Relaxed structures: amorphous Ge33Sb28Se23S16

A learned potential made each cell by melting and quenching, and DFT then relaxed it at 0 K.

A cell of the glass, with its volume free (33 Ge, 16 S, 28 Sb and 23 Se atoms), relaxed in r2SCAN+rVV10:
100
Lattice="14.0612 0 0 0 14.0612 0 0 0 14.0612" pbc="T T T"
Sb 7.65 13.513 0.144
Sb 3.886 2.951 0.29
Se 8.249 8.552 0.456
Sb 10.011 11.805 0.612
S 10.199 5.397 0.669
Sb 7.717 5.474 0.723
Ge 12.234 13.329 0.653
Sb 0.595 12.211 0.886
Ge 9.04 1.554 1.163
Sb 13.411 3.179 1.156
Se 3.052 5.333 1.222
Sb 4.913 7.314 1.248
S 2.978 8.873 1.168
Sb 10.94 9.011 1.525
Sb 5.789 11.567 1.603
Se 7.334 3.116 1.777
Sb 13.226 7.054 2.154
Ge 12.483 1.015 2.442
Se 13.31 10.47 2.379
Sb 4.245 13.852 2.479
Sb 11.414 4.918 2.787
Ge 1.038 5.109 3.134
Ge 10.186 1.145 3.312
S 7.067 10.896 3.599
Se 2.627 2.714 3.877
Se 9.934 12.877 3.884
Ge 2.104 13.051 4
S 7.92 5.93 4.211
Ge 13.779 13.915 4.178
S 2.518 6.502 4.46
S 2.239 10.85 4.47
Sb 12.217 11.76 4.542
Se 5.51 0.076 4.685
Sb 4.095 4.639 4.969
Ge 9.667 2.83 5.11
Ge 10.031 5.384 5.114
Se 13.673 4.528 5.342
Se 13.673 8.253 5.358
Ge 6.298 12.007 5.369
Se 9.415 9.01 5.585
S 7.433 2.644 5.661
S 5.594 8.093 5.655
Ge 1.29 2.891 5.918
Ge 7.725 7.362 5.908
Se 2.571 13.691 6.442
Ge 0.949 6.484 6.452
Ge 1.747 11.322 6.637
Se 10.902 1.545 6.738
Sb 0.067 0.654 6.768
Ge 5.462 10.042 6.785
Se 8.055 13.031 6.818
Se 2.973 3.993 7.265
Ge 13.389 11.64 7.297
Ge 12.929 9.214 7.399
Sb 7.001 1.37 7.668
Ge 10.5 8.994 7.705
Se 3.284 9.9 7.833
Se 7.943 6.107 7.949
S 11.604 5.734 7.951
S 6.949 9.755 8.457
S 10.331 11.062 8.592
Sb 9.511 2.417 8.794
Ge 8.141 11.658 8.907
Ge 9.982 6.93 8.957
Ge 13.622 5.96 9.064
Se 13.957 8.45 9.396
Ge 13.458 2.614 9.466
Sb 3.491 1.414 9.915
Sb 5.325 3.735 9.871
S 10.014 0.342 10.047
Sb 13.305 11.957 10.013
S 1.557 12.975 10.099
Ge 12.282 0.399 10.209
S 6.182 13.677 10.387
Ge 4.579 9.984 10.49
S 11.954 3.557 11.003
Ge 1.327 2.471 11.111
Se 1.887 4.829 11.103
S 6.587 6.785 11.232
Se 7.453 3.038 11.299
Ge 12.547 5.744 11.369
Ge 2.654 11.47 11.408
Ge 7.808 12.445 11.419
Ge 10.213 6.693 11.484
Se 3.242 8.012 11.551
Sb 10.506 11.133 11.945
Sb 8.451 8.957 11.972
Ge 4.013 4.39 12.09
Ge 8.131 5.271 12.082
Sb 4.945 0.627 12.258
Se 6.276 10.629 12.307
Se 12.4 0.676 12.73
Ge 4.863 6.622 12.686
Sb 0.445 10.452 12.691
Sb 11.886 8.782 12.874
Se 3.601 12.713 13.284
Sb 10.918 2.865 13.536
Ge 1.696 8.253 13.487
Sb 1.354 1.622 13.684
Sb 0.171 5.927 13.678

A cell of the glass, with its volume free (33 Ge, 16 S, 28 Sb and 23 Se atoms), relaxed in r2SCAN+rVV10:
100
Lattice="14.1652 0 0 0 14.1652 0 0 0 14.1652" pbc="T T T"
Se 8.147 11.973 0.226
S 7.199 4.807 0.522
Sb 12.873 1.616 0.923
Se 4.56 11.244 0.891
Se 0.521 13.749 0.911
Se 10.933 14.088 0.854
Ge 0.407 6.024 1.114
Se 10.966 5.044 1.205
Se 1.594 8.26 1.538
Se 6.995 8.425 1.816
Sb 10.528 10.28 1.786
Ge 6.732 10.81 1.821
Se 4.24 3.713 2.294
Sb 7.504 0.269 2.585
Ge 1.918 4.413 2.573
Se 12.355 8.601 2.677
Ge 11.165 6.543 3.022
Sb 3.096 10.944 3.014
Sb 4.371 6.726 3.131
Sb 10.324 0.485 3.32
Se 0.723 2.534 3.534
Ge 10.302 11.992 3.863
Sb 7.544 3.899 4.088
Sb 7.585 11.989 4.122
S 4.556 12.677 4.07
S 9.278 6.886 4.173
S 12.891 5.71 4.285
Se 4.315 9.091 4.406
Se 13.582 13.664 4.351
Se 6.24 1.64 4.455
Se 2.223 5.947 4.507
Ge 1.776 0.277 4.864
Ge 5.581 5.416 5.175
Ge 0.056 3.799 5.54
Sb 7.079 9.106 5.726
S 12.182 2.652 5.939
Sb 13.526 9.558 5.86
S 8.948 3.514 6.05
Ge 11.258 11.065 5.993
Ge 12.48 7.062 6.11
Sb 3.529 4.127 6.297
Ge 10.069 7.112 6.316
Se 2.037 11.923 6.327
Ge 4.417 12.243 6.295
Ge 12.982 0.54 6.391
Ge 6.554 6.765 6.939
Se 1.017 1.167 7.22
Ge 7.008 1.151 7.203
S 4.691 0.117 7.256
Sb 2.328 8.582 7.292
Sb 9.497 9.513 7.304
Ge 5.76 10.531 7.532
Sb 8.661 5.31 7.751
S 13.217 5.857 7.841
Sb 11.475 13.023 7.888
Se 5.814 3.253 7.982
Ge 11.725 4.009 8.125
Sb 2.521 5.874 8.437
Se 7.523 11.926 8.356
Ge 1.658 13.206 8.367
Sb 13.98 9.407 8.704
Ge 13.708 12.126 9.118
Sb 5.139 6.698 9.24
Sb 4.156 9.411 9.362
Ge 3.707 0.194 9.496
Se 13.392 2.879 9.49
Sb 10.955 8.792 9.875
Se 7.826 0.854 10.013
Sb 8.468 7.396 10.25
Ge 5.315 2.27 10.265
Ge 6.881 12.88 10.48
Ge 9.583 2.911 10.742
S 3.288 3.563 10.736
S 4.672 12.699 10.807
Ge 11.854 1.691 10.957
S 6.589 4.175 11.321
S 1.205 0.562 11.428
Sb 10.658 11.22 11.431
Se 12.064 6.688 11.493
Sb 13.219 13.31 11.531
Ge 9.886 5.461 11.598
Ge 0.971 3.039 11.859
Ge 4.425 5.119 12.041
Se 0.825 8.965 11.962
Ge 7.998 11.219 12.039
Sb 6.8 8.801 12.073
S 12.699 2.729 12.9
S 9.29 2.386 13
Ge 7.224 3.101 13.207
S 1.691 5.695 13.308
Sb 2.776 7.873 13.426
Ge 2.431 0.221 13.524
Sb 13.109 7.992 13.543
Sb 0.407 11.465 13.57
Se 5.557 1.512 13.728
Ge 12.045 10.5 13.698
Ge 4.086 3.453 14.027
Ge 9.115 5.763 13.961
S 1.993 2.493 14.122
Sb 8.771 8.393 14.098

A cell of the glass, with its volume free (33 Ge, 16 S, 28 Sb and 23 Se atoms), relaxed in r2SCAN+rVV10:
100
Lattice="14.0679 0 0 0 14.0679 0 0 0 14.0679" pbc="T T T"
Ge 11.096 11.205 0.163
Ge 11.556 13.799 0.185
Sb 8.858 0.561 0.358
Ge 9.104 9.646 0.458
Se 12.387 2.498 0.608
Ge 4.323 5.731 0.608
Se 3.657 1.187 0.745
S 13.008 10.162 0.808
Ge 0.535 6.889 0.92
S 9.089 4.358 1.03
Sb 4.602 8.321 1.448
Ge 1.529 0.273 1.499
Ge 10.156 2.483 1.747
Sb 12.299 5.79 1.819
Ge 0.009 2.071 2.284
S 4.387 4.387 2.438
S 8.193 9.135 2.441
Se 6.031 12.536 2.516
Sb 1.908 8.539 2.582
S 11.667 13.244 2.605
Sb 9.029 12.962 2.68
S 11.474 7.887 2.899
Ge 1.372 4.059 3.047
Sb 4.636 0.729 3.136
S 6.735 2.121 3.105
Ge 8.607 4.933 3.174
S 2.101 12.966 3.166
Ge 9.328 7.371 3.355
S 5.709 7.467 3.545
Ge 6.118 5.175 3.619
Se 13.236 4.853 4.104
Sb 12.645 0.889 4.155
Ge 8.3 0.994 4.283
Se 2.395 6.717 4.42
Sb 10.22 2.909 4.464
Se 2.128 2.315 4.786
Ge 5.726 11.796 4.765
Se 3.945 10.27 4.87
Se 13.81 11.099 5.021
Ge 0.953 13.766 5.095
Sb 11.232 10.737 5.156
Sb 14.011 7.299 5.281
S 7.757 10.933 5.414
Ge 4.713 8.062 5.647
Se 9.227 7.605 5.793
Se 6.012 4.651 5.926
Se 10.645 13.036 6.244
S 5.265 13.513 6.153
Ge 7.146 8.745 6.254
Ge 7.337 0.352 6.526
Sb 2.147 3.621 7.061
Ge 8.535 12.348 7.155
Ge 4.194 5.783 7.275
Se 13.036 5.974 7.268
S 1.423 8.63 7.254
Ge 0.536 10.686 7.264
Se 2.524 11.952 7.513
Sb 13.418 2.969 7.633
Sb 11.23 9.349 7.734
S 13.844 0.473 7.828
Sb 3.788 1.649 8.315
Sb 7.247 2.356 8.321
Se 7.173 9.003 8.625
Ge 1.778 13.951 8.618
Sb 10.162 2.513 8.684
Ge 8.99 10.527 8.819
Se 12.942 11.011 8.883
Ge 13.994 7.649 9.006
S 5.561 5.253 9.128
Se 1.471 5.743 9.587
Sb 10.999 13.991 9.662
Sb 8.578 5.825 9.884
Sb 11.317 6.75 9.978
Sb 14.065 3.311 10.471
S 5.347 12.385 10.726
Se 1.274 12.932 10.733
Sb 6.941 1.53 11.05
Sb 3.34 11.019 11.022
Sb 3.917 2.058 11.119
Ge 4.497 4.686 11.058
Ge 8.758 11.315 11.181
Sb 9.517 3.464 11.355
Se 12.469 1.183 11.505
Sb 2.849 6.789 11.523
Ge 8.997 13.772 11.526
Se 0.859 9.062 11.682
Se 11.107 10.694 11.792
Sb 12.143 4.834 11.932
Ge 11.387 8.227 12.136
Ge 7.601 6.749 12.2
S 6.218 8.515 12.285
Ge 0.851 0.724 12.356
Ge 7.28 10.412 12.966
Sb 6.258 4.608 13.128
Ge 5.683 12.468 13.099
Ge 13.508 8.493 13.448
Se 3.644 11.039 13.543
Sb 1.915 5.068 13.636
Se 9.605 7.382 13.627
Se 0.477 12.98 13.959

A cell of the glass, with its volume free (33 Ge, 16 S, 28 Sb and 23 Se atoms), relaxed in r2SCAN+rVV10:
100
Lattice="14.0921 0 0 0 14.0921 0 0 0 14.0921" pbc="T T T"
Se 14.023 11.634 0.306
Ge 11.629 11.567 0.426
Ge 1.211 3.942 0.594
Sb 6.348 2.9 1.111
Ge 12.687 6.316 1.325
Sb 1.393 8.332 1.302
Se 10.559 13.39 1.524
Se 11.045 9.58 1.619
Sb 0.784 13.782 1.641
Sb 8.444 9.96 1.716
S 13.324 3.982 1.845
Ge 3.52 6.614 1.888
Se 4.314 1.418 1.98
S 5.046 9.654 2.007
S 2.644 4.529 2.244
Sb 10.365 5.309 2.372
Sb 8.116 7.153 2.513
Ge 7.422 13.015 2.678
Ge 2.911 10.121 2.782
Se 8.259 1.215 3.043
S 13.931 7.288 3.025
Sb 12.692 0.853 3.211
Ge 2.907 12.638 3.153
Ge 5.125 13.873 3.622
Ge 0.421 4.395 4.022
Sb 5.419 6.837 4.022
Se 0.966 1.85 4.161
Se 5.786 4.267 4.184
Ge 3.657 2.741 4.283
S 8.397 11.726 4.302
Sb 12.594 12.433 4.695
Sb 9.962 1.314 4.993
Ge 10.899 5.425 4.952
Se 3.024 9.129 4.988
S 2.107 12.731 5.291
S 8.736 4.752 5.449
S 4.946 1.086 5.48
Se 12.415 3.809 5.683
Se 9.068 8.592 5.728
Sb 9.94 12.691 5.925
Ge 11.226 7.644 6.026
Sb 13.533 9.051 6.027
Ge 3.283 11.132 6.294
S 2.979 4.248 6.494
Se 5.624 11.445 6.453
Ge 5.315 4.09 6.838
Sb 13.795 14.024 6.806
Sb 8.257 2.535 6.916
Se 5.561 6.747 6.888
Se 0.642 6.948 6.919
Ge 1.371 2.734 7.197
Sb 8.152 6.583 7.271
S 7.885 13.956 8.086
S 11.175 6.83 8.248
Ge 5.674 13.15 8.195
Sb 11.416 0.431 8.34
S 2.326 1.061 8.445
Sb 10.814 3.252 8.383
Ge 13.079 10.029 8.512
Se 2.474 10.975 8.513
Ge 4.547 1.427 8.562
Ge 0.294 12.071 8.566
Se 10.794 10.692 8.664
Ge 13.518 6.48 8.911
S 8.055 8.602 9.242
Sb 13.807 3.905 9.431
Se 6.739 4.894 9.522
Ge 10.263 8.596 9.603
Se 5.059 8.204 10.266
Se 6.37 11.877 10.304
Ge 8.057 13.738 10.365
S 9.619 2.361 10.504
Sb 13.833 8.495 10.646
Ge 12.534 0.261 10.762
Ge 7.154 7.09 10.849
Se 0.179 12.71 10.877
S 4.501 0.953 11.055
Se 2.368 5.719 11.102
Ge 7.706 3.505 11.162
Ge 4.067 12.639 11.242
Sb 10.676 5.382 11.38
Ge 6.676 1.298 11.535
Ge 10.307 13.548 11.673
Ge 13.037 4.253 11.915
Sb 11.298 8.113 12.013
Ge 3.906 7.253 12.066
Se 10.484 11.301 12.446
Sb 12.976 1.785 12.958
S 3.065 9.181 13.002
Sb 0.621 6.026 13.074
Sb 7.48 9.292 13.068
Se 4.791 3.803 13.261
Sb 8.743 4.65 13.392
Sb 1.678 1.497 13.555
Se 4.398 12.392 13.745
Sb 9.872 1.096 13.785
Ge 4.986 10.092 13.87
Sb 7.088 0.394 13.957
Ge 4.956 6.088 13.963
Ge 7.303 6.788 14.086

A cell of the glass, with its volume free (33 Ge, 16 S, 28 Sb and 23 Se atoms), relaxed in r2SCAN+rVV10:
100
Lattice="14.1015 0 0 0 14.1015 0 0 0 14.1015" pbc="T T T"
S 1.489 10.198 0.014
Sb 7.375 10.188 0.089
Se 10.765 7.172 0.164
Sb 9.979 11.379 0.16
Ge 0.706 6.44 0.544
Se 2.608 14.049 0.697
Ge 9.537 3.599 1.104
Ge 9.663 13.774 1.24
Ge 3.851 11.257 1.327
S 4.217 8.477 1.405
Sb 12.159 3.595 1.635
Ge 1.923 8.501 1.562
Ge 2.071 4.404 1.741
Se 12.582 9.679 1.735
Se 12.063 13.787 1.742
Ge 4.631 4.757 1.844
Se 6.446 11.756 1.998
Ge 2.456 1.879 2.102
Sb 8.552 8.416 2.207
Ge 11.461 6.098 2.29
Se 4.886 2.437 2.767
Sb 10.459 10.576 2.89
Sb 6.482 6.013 3.351
Se 8.999 0.161 3.533
Sb 8.479 3.908 3.578
Se 13.593 6.501 3.6
S 1.387 0.781 3.735
Ge 13.547 8.937 3.734
Se 1.72 9.541 3.744
Ge 6.843 10.066 3.749
Ge 11.369 0.422 3.908
Se 1.884 4.388 4.301
Sb 9.774 6.416 4.381
Sb 11.939 3.01 4.454
Se 5.01 13.455 4.636
Ge 0.466 2.465 4.94
Ge 4.056 3.308 4.928
S 4.863 9.805 4.875
Se 8.165 11.338 5.293
S 12.189 12.96 5.288
S 12.19 9.157 5.453
Sb 5.042 5.61 5.815
Ge 12.278 6.76 5.785
Ge 4.854 1.221 6.081
Ge 4.516 11.658 6.155
S 6.957 1.962 6.293
Se 2.206 11.86 6.604
Se 1.066 8.176 7.141
Se 6.97 7.952 7.237
Ge 7.408 10.316 7.269
Sb 9.257 4.828 7.367
Sb 12.697 14.081 7.43
Sb 0.995 2.241 7.626
Sb 6.515 3.929 7.722
S 2.636 4.163 7.651
Sb 12.919 4.122 7.762
S 4.034 0.565 8.021
S 5.674 11.513 8.074
Sb 10.012 0.464 8.297
Se 9.49 10.727 8.319
Sb 13.164 11.36 8.409
Sb 3.222 7.872 8.476
Ge 10.689 3.047 8.789
Ge 13.283 8.255 8.767
Ge 1.662 11.79 8.979
Sb 10.152 6.828 9.327
Ge 7.572 7.426 9.54
Ge 13.839 5.904 9.571
Sb 4.769 2.242 9.712
Sb 2.399 5.414 9.813
Ge 1.535 14.087 10.089
Se 7.144 1.386 10.157
Ge 2.183 9.657 10.202
Se 6.08 5.852 10.619
Ge 8.901 10.504 10.6
Ge 10.623 13.461 10.723
Se 6.844 9.337 10.818
S 0.182 8.87 10.852
S 3.746 0.081 11.077
Sb 10.522 4.384 11.178
Sb 12.465 11.425 11.216
Sb 0.799 2.851 11.406
Se 10.634 9.191 11.455
Se 8.456 12.647 11.488
Sb 13.155 5.124 12.061
Se 0.496 13.073 12.106
Sb 11.138 1.509 12.208
Ge 7.154 2.524 12.445
Ge 3.077 9.91 12.498
S 2.859 3.201 12.848
Ge 3.75 1.145 13.064
S 2.37 6.426 13.055
Sb 6.649 6.697 13.098
Se 4.572 11.639 13.085
Ge 4.134 7.834 13.276
Sb 13.703 1.119 13.421
Ge 9.221 5.41 13.504
S 5.839 1.036 13.733
Ge 9.083 1.566 13.877
S 5.757 4.528 13.984

A cell of the glass, with its volume free (33 Ge, 16 S, 28 Sb and 23 Se atoms), relaxed in r2SCAN+rVV10:
100
Lattice="14.0847 0 0 0 14.0847 0 0 0 14.0847" pbc="T T T"
Ge 8.732 3.333 0.069
Se 6.695 11.943 0.236
Ge 9.03 10.283 0.427
Sb 13.884 5.316 0.6
Sb 11.508 8.821 0.719
Sb 0.945 0.262 0.775
Sb 6.721 0.541 0.862
Ge 7.351 6.434 0.883
Se 9.702 5.474 1.17
Ge 10.797 0.345 1.293
Sb 12.258 2.965 1.452
Ge 2.466 5.438 1.482
Sb 1.971 9.087 1.456
S 5.421 3.406 1.902
Se 11.83 12.239 1.888
Ge 3.076 3.086 2.346
Sb 4.601 13.113 2.265
Se 8.668 0.224 2.587
Se 0.176 1.907 2.719
S 2.903 7.232 2.791
Ge 8.471 10.407 2.88
Sb 13.665 8.9 3.323
Ge 2.991 10.89 3.359
Ge 6.316 11.506 3.708
Se 9.165 8.249 3.877
Sb 10.409 11.842 4.052
Se 4.144 0.763 4.203
S 4.857 9.879 4.293
Sb 0.271 6.255 4.37
Sb 0.202 13.059 4.458
Ge 11.241 9.306 4.632
Se 11.829 5.718 4.814
Se 6.83 4.166 5.025
Sb 7.115 0.748 5.178
Se 3.127 4.063 5.229
Sb 1.092 10.437 5.273
S 11.104 2.186 5.477
Ge 2.396 0.053 5.68
S 7.055 12.396 5.686
S 4.798 7.087 5.963
S 0.081 3.278 6.153
Ge 5.045 4.862 6.398
Ge 8.762 4.852 6.413
Ge 9.494 1.028 6.522
Ge 2.122 2.381 6.615
S 0.989 7.131 6.585
Sb 7.145 8.213 6.756
Ge 12.771 1.711 6.939
Ge 13.176 13.4 6.867
Ge 11.791 8.937 7.105
Sb 11.453 6.225 7.314
Se 5.7 1.314 7.393
Sb 3.219 12.507 7.618
Sb 10.631 12.889 7.6
Ge 3.692 8.267 7.734
Se 9.466 9.522 7.885
S 7.563 6.151 8.007
Se 9.194 2.829 8.222
Sb 0.006 5.573 8.295
Ge 0.716 12.576 8.574
Ge 4.467 4.362 8.743
S 5.894 9.177 8.722
Sb 0.131 9.953 8.685
Ge 7.107 2.118 9.081
S 12.516 2.125 9.167
Sb 2.465 2.698 9.232
Se 3.616 6.47 9.558
Ge 11.327 0.246 9.725
Sb 3.826 0.234 9.793
Se 6.254 3.985 10.242
Ge 6.155 7.354 10.282
Ge 9.919 9.682 10.254
Se 13.13 7.035 10.377
Sb 2.331 9.644 10.612
Ge 12.355 10.294 10.58
Se 7.475 0.515 10.786
Sb 1.117 13.941 10.856
S 8.775 11.42 11.019
Se 12.391 12.718 11.195
Ge 9.714 1.087 11.431
Se 9.08 7.668 11.353
Sb 5.518 11.521 12.033
Se 10.129 3.337 12.07
Ge 1.74 11.697 12.126
Sb 0.922 7.679 12.169
Sb 0.737 3.758 12.455
Se 5.592 8.884 12.503
Se 4.414 1.956 12.753
Ge 13.158 9.533 12.827
Ge 10.344 11.646 12.816
Sb 13.034 1.561 13.121
S 7.112 4.844 13.145
S 9.557 13.859 13.316
Sb 11.397 6.378 13.36
Ge 7.858 8.38 13.388
S 3.546 12.027 13.431
Se 3.77 5.853 13.529
S 0.22 11.254 13.761
Ge 5.14 3.936 13.863
Ge 2.396 2.356 14.07
